Relaxed structures from a DFT study of interstitial F in amorphous InGaZnO4

They can include metastable forms and reference structures, such as a clean host or a free molecule. Learned potentials proposed many of the starting structures, and made any amorphous part.

A periodic cell (24 Ga, 24 In, 96 O and 24 Zn atoms), relaxed in r2SCAN:
168
Lattice="12.9211 0 0 0 12.9211 0 0 0 12.9211" pbc="T T T"
O 3.645 12.308 0.018
Zn 11.979 5.253 0.055
O 8.393 8.694 0.068
Ga 8.883 6.893 0.181
O 8.376 3.695 0.31
O 2.811 6.681 0.347
O 9.101 11.571 0.291
In 3.741 4.722 0.489
Ga 10.061 0.13 0.603
O 5.735 7.728 0.551
Ga 3.96 8.177 0.854
O 1.331 11.082 0.865
O 6.483 1.468 1.138
O 11.38 9.727 1.087
O 5.831 4.959 1.171
O 3.518 2.461 1.324
In 6.728 9.71 1.358
O 0.553 2.545 1.474
In 12.096 7.857 1.518
Ga 12.547 11.067 1.484
O 9.663 1.632 1.562
Ga 7.976 2.436 1.622
O 12.919 5.947 1.555
O 11.582 12.663 1.57
O 4.395 9.87 1.741
O 8.244 6.362 1.83
In 3.069 11.493 1.961
In 11.494 2.677 2.062
Ga 6.382 6.608 2.054
Ga 2.035 3.136 2.325
Zn 1.758 6.572 2.314
Zn 4.937 1.479 2.367
O 2.83 4.808 2.393
O 3.81 7.337 2.605
O 0.935 8.474 2.553
O 10.887 4.416 2.887
O 6.472 8.364 2.964
O 3.772 0.091 3.116
Zn 9.485 5.643 3.069
O 7.183 10.918 3.089
O 12.653 11.003 3.349
O 8.088 2.825 3.385
O 10.921 7.16 3.498
O 4.975 2.804 3.745
Zn 12.275 5.508 3.696
In 4.117 9.026 3.767
Zn 3.88 5.867 3.933
O 6.107 5.9 3.888
Ga 0.885 9.701 3.907
O 2.578 10.542 3.896
In 11.368 12.553 3.853
O 11.554 1.736 3.969
O 9.218 -0.001 4.085
O 1.894 2.701 4.099
O 1.112 6.071 4.224
In 6.632 3.877 4.323
Zn 9.518 1.922 4.387
Ga 7.172 9.489 4.355
Ga 7.562 12.248 4.374
Ga 3.554 2.97 4.893
O 8.621 5.303 4.881
O 8.374 8.147 4.862
Ga 10.232 8.054 4.938
In 2.964 12.668 5.008
Ga 7.356 6.649 5.116
O 0.94 0.178 5.175
O 5.483 9.494 5.245
O 6.163 0.073 5.328
In 0.204 2.393 5.346
O 3.363 7.617 5.272
O 10.753 9.729 5.42
O 12.027 4.334 5.501
O 3.869 4.691 5.454
Ga 1.558 7.241 5.505
O 0.648 8.849 5.558
O 7.761 10.795 5.672
O 11.227 12.452 5.921
O 3.648 1.537 6.052
O 9.533 2.595 6.183
O 6.447 3.476 6.313
In 10.089 4.584 6.335
In 9.661 11.251 6.526
In 5.667 11.209 6.588
O 3.549 11.545 6.648
O 6.487 6.891 6.729
O 10.676 7.246 6.651
Zn 4.693 8.021 6.66
Ga 12.871 12.63 6.681
In 5.802 1.579 6.917
O 1.609 3.579 6.968
In 12.058 9.122 7.024
Zn 0.102 4.919 7.065
O 1.28 6.474 7.214
O 12.899 1.464 7.258
In 3.059 5.107 7.294
Zn 6.771 5.011 7.423
O 8.573 12.763 7.448
Ga 9.049 1.595 7.601
O 0.365 11.074 7.579
Zn 2.453 1.989 7.718
O 8.768 5.358 7.806
O 5.489 9.553 7.949
Zn 2.254 10.894 7.888
O 3.971 6.82 8.037
Ga 9.52 7.033 8.139
O 11.554 4.312 8.225
O 10.703 10.358 8.159
O 5.781 12.631 8.152
Zn 6.71 8.099 8.386
O 4.44 2.101 8.469
O 7.488 2.056 8.553
Zn 12.029 2.404 8.672
O 8.511 8.464 8.703
Zn 1.679 7.725 8.767
O 2.759 9.307 8.832
O 2.18 0.509 8.963
O 10.256 1.672 8.984
O 12.77 8.557 9.021
O 6.133 4.889 9.208
Zn 7.436 12.916 9.16
O 3.162 4.404 9.311
In 4.218 0.201 9.467
Ga 4.436 9.547 9.5
Zn 7.84 3.706 9.65
Zn 9.399 9.953 9.553
In 12.325 10.631 9.624
O 10.46 6.666 9.669
Ga 10.969 4.911 9.867
In 4.439 6.254 9.976
O 11.96 12.698 9.991
In 4.908 3.341 10.078
O 8.968 11.844 10.1
Ga 10.236 0.317 10.203
Ga 0.798 0.45 10.239
O 0.329 2.531 10.203
O 5.525 8.118 10.188
O 2.207 6.649 10.389
O 4.144 11.168 10.379
O 1.183 11.38 10.36
In 1.421 4.445 10.464
O 9.579 3.947 10.573
In 11.731 7.71 10.901
O 10.798 9.644 10.937
O 12.456 5.36 10.957
O 6.567 12.875 11.04
O 4.39 1.558 11.178
O 6.736 3.182 11.284
O 4.826 4.986 11.611
Zn 6.699 8.102 11.789
Zn 7.888 11.64 11.768
O 9.916 1.122 11.868
O 7.642 6.245 11.877
Ga 1.921 7.588 11.946
In 2.317 10.901 11.919
O 1.079 0.733 12.048
Zn 5.206 11.691 11.977
Zn 6.265 1.502 12.139
Ga 9.729 3.003 12.146
O 2.142 3.635 12.233
O 3.14 9.008 12.198
O 0.251 8.144 12.288
O 6.479 10.339 12.323
Zn 0.241 2.514 12.368
Ga 6.761 4.709 12.448
In 2.898 1.463 12.586
Zn 9.954 9.86 12.744
O 10.707 6.851 12.838
O 11.41 3.374 12.862

A periodic cell (1 F, 24 Ga, 24 In, 96 O and 24 Zn atoms, charge -1), relaxed in r2SCAN:
169
Lattice="12.9211 0 0 0 12.9211 0 0 0 12.9211" pbc="T T T"
O 10.697 6.791 0.026
O 3.722 12.316 0.058
O 8.396 8.662 0.188
O 8.317 3.523 0.315
O 2.863 6.701 0.333
Ga 8.874 6.863 0.286
O 9.129 11.502 0.331
F 6.163 2.122 0.535
In 3.754 4.738 0.468
Ga 10.055 0.081 0.593
Zn 11.674 5.114 0.564
O 5.74 7.751 0.635
Ga 3.949 8.215 0.895
O 1.345 11.181 0.897
O 5.82 4.947 1.109
O 11.414 9.747 1.118
O 3.538 2.355 1.404
O 0.556 2.527 1.481
In 6.745 9.664 1.463
Ga 12.569 11.093 1.519
O 9.606 1.521 1.615
O 0.074 6.002 1.599
In 12.125 7.884 1.603
O 11.6 12.701 1.575
Ga 7.866 2.237 1.681
O 4.436 9.887 1.816
O 8.218 6.27 1.91
In 11.489 2.512 2.044
Ga 6.345 6.556 2.029
In 3.094 11.498 2.002
Ga 2.06 3.102 2.319
Zn 1.797 6.584 2.346
O 2.85 4.782 2.37
O 6.848 0.857 2.492
Zn 4.943 1.41 2.515
O 10.965 4.466 2.506
O 3.76 7.349 2.633
O 0.994 8.536 2.555
Zn 9.221 5.016 2.981
O 6.445 8.317 3.103
O 3.752 0.048 3.227
O 7.305 10.89 3.185
O 8.28 3.14 3.277
O 12.615 11.009 3.385
O 11.124 7.206 3.556
Zn 12.253 5.546 3.685
O 4.956 2.869 3.766
O 6.023 5.824 3.804
In 4.105 9.018 3.814
Zn 3.86 5.841 3.944
Ga 0.886 9.725 3.929
O 2.567 10.564 3.949
In 11.295 12.547 3.863
Ga 7.368 12.648 3.852
O 11.507 1.736 3.995
O 1.881 2.717 4.099
O 1.158 6.061 4.246
O 9.174 12.911 4.206
In 6.648 3.853 4.345
Zn 9.483 1.917 4.419
Ga 7.198 9.554 4.471
O 8.45 8.157 4.715
Ga 7.317 6.73 4.845
Ga 3.53 2.994 4.914
O 8.516 5.284 4.868
Ga 10.266 7.896 4.996
In 2.905 12.64 5.091
O 0.9 0.222 5.203
O 5.441 9.652 5.215
O 3.376 7.64 5.328
O 6.275 0.034 5.356
In 0.192 2.425 5.356
O 11.94 4.347 5.402
O 3.831 4.71 5.507
Ga 1.564 7.254 5.516
O 0.671 8.874 5.574
O 10.731 9.546 5.622
O 11.226 12.285 5.903
O 3.65 1.542 6.037
O 9.491 2.632 6.192
O 7.703 10.317 6.204
O 6.428 3.526 6.33
In 10.004 4.652 6.364
O 6.514 7.046 6.504
In 9.603 11.187 6.548
O 10.386 6.846 6.62
In 5.623 11.274 6.586
Ga 12.825 12.654 6.694
Zn 4.643 8.037 6.779
O 3.511 11.639 6.805
In 5.85 1.6 6.908
O 1.516 3.558 6.901
Zn 0.009 4.945 6.988
In 12.194 9.315 7.089
O 12.726 1.479 7.233
O 1.196 6.478 7.207
In 2.958 5.117 7.316
Zn 6.619 5.202 7.317
Zn 7.207 8.769 7.396
O 8.606 12.743 7.466
Ga 9.064 1.578 7.6
O 0.378 11.145 7.631
Zn 2.482 2.057 7.704
O 5.485 9.542 7.941
O 8.594 5.199 7.985
O 3.796 6.864 8.073
O 11.498 4.306 8.193
Ga 9.389 6.894 8.242
O 10.745 10.43 8.242
Zn 2.238 11.033 8.156
O 5.806 12.663 8.157
O 4.435 2.123 8.407
O 7.495 2.052 8.515
Zn 12.003 2.43 8.703
O 8.497 8.414 8.716
Zn 1.744 7.733 8.773
O 2.135 0.547 8.914
O 2.791 9.343 8.879
O 10.267 1.595 8.993
O 5.883 5.03 9.044
O 12.802 8.569 9.034
Zn 7.482 12.819 9.124
O 3.001 4.317 9.264
In 4.185 0.212 9.386
Zn 7.941 3.831 9.421
Ga 4.489 9.547 9.526
Zn 9.451 9.852 9.569
O 10.421 6.619 9.719
In 12.325 10.595 9.76
Ga 11.01 4.876 9.892
In 4.855 3.434 9.968
In 4.455 6.361 9.99
O 8.993 11.753 10.12
Ga 10.23 0.252 10.218
Ga 0.794 0.503 10.245
O 0.288 2.499 10.246
O 11.97 12.648 10.193
O 1.256 11.383 10.295
O 2.221 6.67 10.438
O 4.177 11.217 10.37
In 1.403 4.493 10.541
O 5.317 8.198 10.479
O 9.629 3.896 10.568
O 12.476 5.391 10.91
O 6.831 3.351 11.018
In 11.763 7.583 10.965
O 10.801 9.534 10.99
O 6.652 12.785 11.019
O 4.446 1.579 11.054
Zn 6.448 1.6 11.596
O 4.801 4.954 11.564
Zn 6.686 8.086 11.837
Zn 7.936 11.531 11.787
O 9.841 1.062 11.873
O 7.65 6.237 11.948
In 2.326 11.002 11.944
O 1.233 0.715 12.028
Ga 1.929 7.639 11.98
Zn 5.246 11.673 11.978
Ga 9.707 2.951 12.133
O 2.189 3.598 12.255
O 0.252 8.19 12.305
O 3.068 9.099 12.336
Zn 0.308 2.488 12.396
Ga 6.783 4.652 12.42
O 6.504 10.337 12.428
In 3.054 1.474 12.57
Zn 9.974 9.786 12.793
O 11.4 3.272 12.857

A periodic cell (1 F, 24 Ga, 24 In, 96 O and 24 Zn atoms, charge -1), relaxed in HSE06:
169
Lattice="12.9211 0 0 0 12.9211 0 0 0 12.9211" pbc="T T T"
O 10.69 6.803 0.027
O 3.711 12.313 0.059
O 8.39 8.67 0.17
O 8.303 3.493 0.276
Ga 8.87 6.878 0.269
O 9.16 11.517 0.312
In 3.746 4.768 0.449
O 2.854 6.717 0.353
F 6.176 2.104 0.526
Ga 10.084 0.087 0.592
Zn 11.656 5.134 0.592
O 5.728 7.762 0.631
Ga 3.946 8.226 0.914
O 1.352 11.184 0.919
O 5.813 4.972 1.061
O 11.426 9.735 1.125
O 3.532 2.337 1.404
O 0.558 2.551 1.504
In 6.733 9.674 1.465
Ga 12.578 11.079 1.537
O 9.626 1.543 1.587
O 0.054 6.031 1.613
O 11.605 12.684 1.586
Ga 7.873 2.23 1.672
In 12.097 7.888 1.669
O 4.431 9.894 1.833
O 8.221 6.255 1.88
Ga 6.36 6.567 2.015
In 3.1 11.503 2.011
In 11.502 2.533 2.061
Ga 2.079 3.104 2.322
Zn 1.789 6.593 2.347
O 2.861 4.787 2.354
O 6.85 0.868 2.5
Zn 4.939 1.422 2.538
O 10.958 4.469 2.518
O 0.965 8.547 2.575
O 3.752 7.374 2.651
Zn 9.21 5.022 2.989
O 6.482 8.315 3.067
O 3.758 0.041 3.233
O 7.326 10.887 3.177
O 8.267 3.148 3.26
O 12.602 11.01 3.399
O 11.105 7.199 3.586
Zn 12.249 5.546 3.709
O 4.937 2.895 3.776
O 6.034 5.82 3.787
In 4.081 9.036 3.832
Ga 7.38 12.644 3.844
In 11.283 12.552 3.847
Zn 3.862 5.839 3.937
Ga 0.885 9.739 3.942
O 2.561 10.569 3.939
O 11.52 1.73 3.989
O 1.892 2.724 4.1
O 9.183 0.013 4.162
O 1.159 6.075 4.243
In 6.643 3.845 4.338
Zn 9.49 1.931 4.403
Ga 7.209 9.541 4.449
O 8.437 8.13 4.728
Ga 3.522 3.018 4.943
O 8.502 5.262 4.88
Ga 7.307 6.706 4.864
Ga 10.244 7.856 5.038
In 2.913 12.689 5.09
O 0.917 0.239 5.221
O 5.462 9.653 5.182
O 3.371 7.656 5.336
O 6.298 0.026 5.355
In 0.205 2.423 5.356
O 11.922 4.334 5.402
O 3.821 4.734 5.531
Ga 1.564 7.257 5.52
O 0.685 8.885 5.583
O 10.727 9.48 5.689
O 11.239 12.212 5.869
O 3.671 1.563 6.052
O 9.486 2.616 6.188
O 7.719 10.302 6.187
O 6.443 3.49 6.312
In 9.993 4.623 6.379
O 6.504 7.023 6.515
O 10.326 6.78 6.634
In 9.622 11.142 6.566
In 5.641 11.264 6.56
O 3.537 11.628 6.737
Ga 12.809 12.659 6.679
Zn 4.64 8.003 6.792
In 5.846 1.583 6.9
O 1.514 3.543 6.854
Zn 0.006 4.921 6.98
In 12.23 9.345 7.102
O 12.645 1.477 7.196
O 1.179 6.464 7.19
In 2.943 5.129 7.334
Zn 6.626 5.151 7.335
Zn 7.211 8.761 7.383
O 8.63 12.701 7.452
Ga 9.087 1.527 7.573
O 0.398 11.169 7.626
Zn 2.509 2.122 7.779
O 5.481 9.536 7.915
O 8.573 5.154 8.031
O 3.697 6.907 8.099
Zn 2.267 11.01 8.057
O 5.796 12.646 8.141
O 11.494 4.296 8.199
Ga 9.368 6.858 8.269
O 10.776 10.442 8.258
O 4.481 2.111 8.424
O 7.523 2.006 8.493
Zn 11.996 2.41 8.71
O 8.51 8.406 8.701
Zn 1.763 7.74 8.776
O 2.151 0.567 8.943
O 5.666 5.069 8.943
O 2.791 9.381 8.897
O 10.249 1.579 8.994
O 12.823 8.586 9.021
Zn 7.478 12.809 9.108
O 2.882 4.179 9.202
In 4.198 0.227 9.395
Zn 8.053 3.706 9.43
Ga 4.499 9.585 9.508
Zn 9.475 9.844 9.565
O 10.431 6.61 9.726
In 12.35 10.587 9.78
Ga 11.034 4.874 9.895
In 4.801 3.473 9.955
In 4.444 6.427 9.996
O 8.987 11.752 10.119
Ga 10.24 0.233 10.213
O 11.977 12.641 10.167
Ga 0.802 0.493 10.267
O 0.271 2.489 10.257
O 4.2 11.241 10.361
O 1.239 11.396 10.364
O 2.242 6.65 10.45
O 5.33 8.238 10.464
O 9.682 3.869 10.589
In 1.392 4.478 10.556
O 12.491 5.399 10.902
O 6.803 3.406 10.959
In 11.757 7.579 10.981
O 10.815 9.528 10.989
O 6.656 12.825 11.021
O 4.428 1.609 11.055
O 4.749 4.981 11.528
Zn 6.421 1.651 11.57
Zn 6.683 8.11 11.844
Zn 7.935 11.576 11.799
O 9.887 1.055 11.871
O 7.65 6.249 11.934
O 1.236 0.741 12.044
Ga 1.933 7.635 11.981
In 2.33 10.989 11.971
Zn 5.25 11.7 11.973
Ga 9.741 2.93 12.156
O 2.191 3.611 12.265
O 0.264 8.199 12.267
O 3.069 9.096 12.345
Zn 0.313 2.491 12.417
Ga 6.8 4.662 12.4
O 6.51 10.379 12.46
In 3.056 1.474 12.573
Zn 9.985 9.788 12.799
O 11.412 3.287 12.883

A periodic cell (24 Ga, 24 In, 96 O and 24 Zn atoms), relaxed in HSE06:
168
Lattice="12.9211 0 0 0 12.9211 0 0 0 12.9211" pbc="T T T"
Zn 11.976 5.273 0.044
O 3.639 12.293 0.015
O 8.394 8.699 0.073
Ga 8.88 6.903 0.173
O 8.368 3.675 0.296
O 9.124 11.585 0.274
O 2.818 6.688 0.358
In 3.731 4.735 0.481
Ga 10.074 0.14 0.601
O 5.724 7.73 0.562
Ga 3.956 8.182 0.879
O 1.335 11.098 0.89
O 6.484 1.47 1.142
O 11.401 9.727 1.078
O 5.816 4.971 1.154
O 3.499 2.447 1.323
In 6.726 9.698 1.366
O 0.538 2.57 1.492
In 12.099 7.865 1.51
Ga 12.55 11.071 1.5
O 9.67 1.638 1.562
Ga 7.978 2.432 1.619
O 12.907 5.967 1.555
O 11.578 12.657 1.579
O 8.252 6.342 1.812
O 4.4 9.868 1.768
Ga 6.4 6.601 2.048
In 3.08 11.486 1.964
In 11.488 2.697 2.071
Ga 2.034 3.137 2.327
Zn 1.746 6.575 2.324
Zn 4.931 1.494 2.369
O 2.83 4.807 2.383
O 3.785 7.359 2.63
O 0.907 8.481 2.564
O 10.891 4.425 2.892
O 6.505 8.347 2.951
O 3.778 0.079 3.113
Zn 9.489 5.654 3.078
O 7.198 10.906 3.085
O 8.075 2.828 3.381
O 12.637 11.01 3.361
O 10.912 7.172 3.508
O 4.961 2.818 3.75
Zn 12.264 5.532 3.704
In 4.09 9.04 3.789
In 11.354 12.562 3.842
Zn 3.881 5.864 3.927
O 6.125 5.883 3.883
Ga 0.87 9.709 3.91
O 2.561 10.539 3.882
O 11.554 1.736 3.963
O 1.89 2.71 4.103
O 9.217 12.914 4.078
O 1.106 6.089 4.236
In 6.624 3.862 4.329
Ga 7.175 9.479 4.346
Zn 9.507 1.915 4.385
Ga 7.569 12.231 4.374
Ga 3.545 2.983 4.903
O 8.635 5.302 4.888
O 8.373 8.14 4.864
Ga 10.227 8.064 4.946
In 2.97 12.702 4.993
Ga 7.365 6.639 5.114
O 0.96 0.192 5.185
O 5.491 9.499 5.222
O 6.187 0.068 5.341
In 0.199 2.389 5.337
O 3.355 7.639 5.29
O 10.749 9.735 5.422
O 12.012 4.325 5.508
O 3.849 4.701 5.461
Ga 1.558 7.251 5.517
O 0.653 8.864 5.572
O 7.773 10.787 5.665
O 11.238 12.44 5.902
O 3.656 1.547 6.054
O 9.515 2.579 6.187
O 6.441 3.469 6.312
In 10.082 4.551 6.337
In 9.672 11.256 6.516
In 5.678 11.208 6.572
O 3.569 11.529 6.575
O 6.501 6.889 6.724
O 10.693 7.296 6.665
Zn 4.703 7.998 6.662
Ga 12.873 12.638 6.671
In 5.8 1.576 6.926
O 1.614 3.578 6.97
In 12.046 9.13 7.021
Zn 0.1 4.908 7.061
O 12.875 1.472 7.235
O 1.283 6.471 7.217
In 3.045 5.105 7.301
Zn 6.778 5.009 7.43
O 8.582 12.745 7.447
Ga 9.052 1.572 7.605
O 0.38 11.085 7.568
Zn 2.464 2 7.735
Zn 2.264 10.789 7.726
O 8.79 5.376 7.78
O 5.496 9.551 7.929
O 4.004 6.776 8.033
Ga 9.542 7.037 8.14
O 5.759 12.622 8.146
O 11.554 4.307 8.23
O 10.718 10.38 8.15
Zn 6.731 8.115 8.377
O 7.492 2.035 8.549
O 4.452 2.093 8.479
Zn 12.029 2.395 8.675
O 8.53 8.458 8.717
Zn 1.658 7.718 8.787
O 2.776 9.281 8.767
O 2.181 0.543 9.002
O 10.253 1.659 8.985
O 12.767 8.577 9.016
O 6.135 4.862 9.211
Zn 7.421 12.904 9.156
O 3.145 4.393 9.313
In 4.203 0.197 9.468
Ga 4.434 9.546 9.471
Zn 9.422 9.967 9.545
In 12.345 10.643 9.61
Zn 7.83 3.67 9.673
O 10.486 6.664 9.666
Ga 10.98 4.908 9.87
In 4.444 6.248 9.971
O 11.965 12.701 9.977
In 4.892 3.341 10.082
O 8.964 11.853 10.105
Ga 10.242 0.312 10.208
O 0.324 2.535 10.212
O 5.51 8.12 10.179
Ga 0.798 0.449 10.261
O 2.226 6.658 10.395
O 4.139 11.156 10.357
O 1.156 11.385 10.421
In 1.422 4.427 10.474
O 9.586 3.942 10.572
In 11.725 7.73 10.898
O 10.814 9.654 10.931
O 12.47 5.346 10.951
O 6.555 12.867 11.051
O 4.379 1.554 11.175
O 6.71 3.184 11.292
O 4.808 4.989 11.601
Zn 6.678 8.105 11.797
Zn 7.883 11.649 11.78
O 9.942 1.128 11.87
O 7.629 6.249 11.884
In 2.304 10.9 11.948
Ga 1.93 7.583 11.954
Zn 5.195 11.664 11.955
O 1.083 0.753 12.062
Zn 6.252 1.5 12.141
Ga 9.741 3.006 12.149
O 2.147 3.641 12.24
O 3.118 9.018 12.235
O 0.251 8.113 12.274
O 6.481 10.337 12.347
Zn 0.241 2.522 12.386
Ga 6.755 4.71 12.447
In 2.903 1.457 12.585
O 10.701 6.866 12.825
Zn 9.962 9.864 12.751
O 11.407 3.389 12.874

A periodic cell (24 Ga, 24 In, 96 O and 24 Zn atoms), relaxed in r2SCAN:
168
Lattice="12.9211 0 0 0 12.9211 0 0 0 12.9211" pbc="T T T"
O 3.725 12.287 0.035
O 8.378 3.661 0.206
Ga 8.917 6.86 0.166
O 8.452 8.661 0.216
O 9.134 11.525 0.315
In 3.733 4.686 0.438
O 2.92 6.69 0.37
Ga 10.039 0.119 0.581
Zn 11.598 5.143 0.641
O 5.798 7.723 0.748
O 1.383 11.19 0.923
O 5.843 4.819 1.035
Ga 3.993 8.193 1.004
O 11.511 9.83 0.964
O 6.481 1.494 1.097
In 12.376 8.006 1.194
O 3.516 2.453 1.323
O 9.623 1.61 1.54
O 0.557 2.546 1.462
In 6.842 9.592 1.484
Ga 12.584 11.205 1.486
Ga 7.966 2.473 1.571
O 0.043 6.088 1.582
O 11.597 12.783 1.568
O 8.285 6.165 1.758
Ga 6.446 6.374 1.939
O 4.541 9.854 1.927
In 11.494 2.537 2.034
In 3.182 11.486 1.98
Ga 2.038 3.128 2.323
Zn 4.956 1.495 2.356
O 2.834 4.805 2.364
Zn 1.774 6.581 2.396
O 10.961 4.487 2.509
O 1.009 8.552 2.522
O 3.725 7.401 2.728
O 3.808 0.106 3.145
Zn 9.458 5.531 3.139
O 7.311 10.86 3.128
O 6.862 8.111 3.229
O 8.155 2.926 3.321
O 12.546 11.004 3.343
O 4.992 2.805 3.745
Zn 12.2 5.594 3.723
O 5.955 5.74 3.678
O 10.717 6.973 3.792
Zn 3.9 5.786 3.869
In 3.974 9.078 3.924
Ga 0.831 9.748 3.884
O 2.508 10.628 3.91
In 11.339 12.594 3.877
O 11.509 1.774 3.996
O 9.204 0.044 4.072
O 1.9 2.692 4.091
O 1.08 6.081 4.246
Zn 9.48 1.953 4.393
In 6.67 3.845 4.359
Ga 7.586 12.251 4.423
Ga 7.232 9.523 4.453
O 8.397 5.34 4.843
Ga 7.145 6.789 4.768
Ga 3.569 2.969 4.887
In 2.907 12.699 5.012
O 0.875 0.204 5.135
Ga 10.118 7.861 5.244
O 5.492 9.62 5.189
O 6.177 0.092 5.334
In 0.199 2.445 5.358
O 11.915 4.337 5.417
O 3.286 7.72 5.396
O 8.259 8.21 5.425
O 3.788 4.706 5.453
Ga 1.507 7.257 5.524
O 0.608 8.875 5.512
O 10.709 9.527 5.678
O 7.783 10.835 5.747
O 11.228 12.317 5.915
O 3.623 1.548 6.056
O 9.436 2.639 6.181
O 6.335 3.488 6.325
In 9.964 4.652 6.368
O 6.249 6.877 6.434
In 9.675 11.188 6.648
In 5.566 11.26 6.582
O 3.483 11.595 6.68
Ga 12.859 12.635 6.669
O 10.454 6.801 6.771
Zn 4.54 8.039 6.826
In 5.811 1.579 6.945
O 1.492 3.552 6.937
Zn 12.891 4.957 7.004
In 12.226 9.299 7.099
O 12.83 1.451 7.24
O 1.182 6.472 7.209
In 2.939 5.08 7.283
Zn 6.565 5.133 7.313
Zn 7.15 8.438 7.312
O 8.598 12.741 7.487
Ga 9.048 1.585 7.602
O 0.394 11.13 7.619
Zn 2.451 2.003 7.724
O 5.595 9.505 7.884
O 8.542 5.201 7.954
O 3.797 6.791 8.082
Zn 2.264 11.075 8.135
O 11.453 4.271 8.165
O 5.789 12.615 8.17
Ga 9.352 6.861 8.301
O 10.77 10.396 8.283
O 7.472 2.03 8.516
O 4.413 2.059 8.468
O 8.486 8.443 8.628
Zn 12.009 2.41 8.663
O 2.883 9.333 8.717
Zn 1.806 7.725 8.759
O 2.172 0.457 8.939
O 10.286 1.566 8.958
O 12.847 8.545 9.028
O 5.992 4.92 9.117
Zn 7.45 12.877 9.177
O 3.067 4.305 9.251
In 4.237 0.192 9.495
Zn 7.843 3.797 9.458
Ga 4.546 9.525 9.469
Zn 9.421 9.844 9.579
O 10.329 6.587 9.795
In 12.336 10.569 9.786
Ga 10.978 4.853 9.855
In 4.869 3.349 10.032
In 4.497 6.29 9.961
O 8.973 11.75 10.125
Ga 10.236 0.232 10.195
Ga 0.788 0.481 10.232
O 0.313 2.473 10.194
O 11.977 12.622 10.157
O 1.269 11.321 10.312
O 2.288 6.667 10.418
O 5.31 8.161 10.443
O 4.197 11.15 10.366
O 9.587 3.867 10.5
In 1.419 4.469 10.461
O 12.513 5.411 10.742
In 11.827 7.553 10.838
O 10.809 9.487 10.959
O 6.759 3.179 11.135
O 6.6 12.827 11.065
O 4.417 1.556 11.173
O 4.806 4.948 11.556
O 9.883 1.069 11.841
Zn 6.636 8.126 11.85
Zn 7.903 11.576 11.801
O 7.605 6.29 11.879
O 1.134 0.698 12.038
Ga 2.075 7.62 11.958
In 2.327 10.951 11.962
Zn 5.257 11.597 11.983
Zn 6.308 1.521 12.077
Ga 9.738 2.95 12.07
O 2.143 3.606 12.209
O 0.369 8.21 12.152
Ga 6.781 4.664 12.316
Zn 0.274 2.532 12.355
O 3.147 9.095 12.425
O 6.522 10.257 12.422
In 2.938 1.438 12.589
Zn 9.979 9.818 12.749
O 11.41 3.332 12.816
O 10.751 6.816 12.844
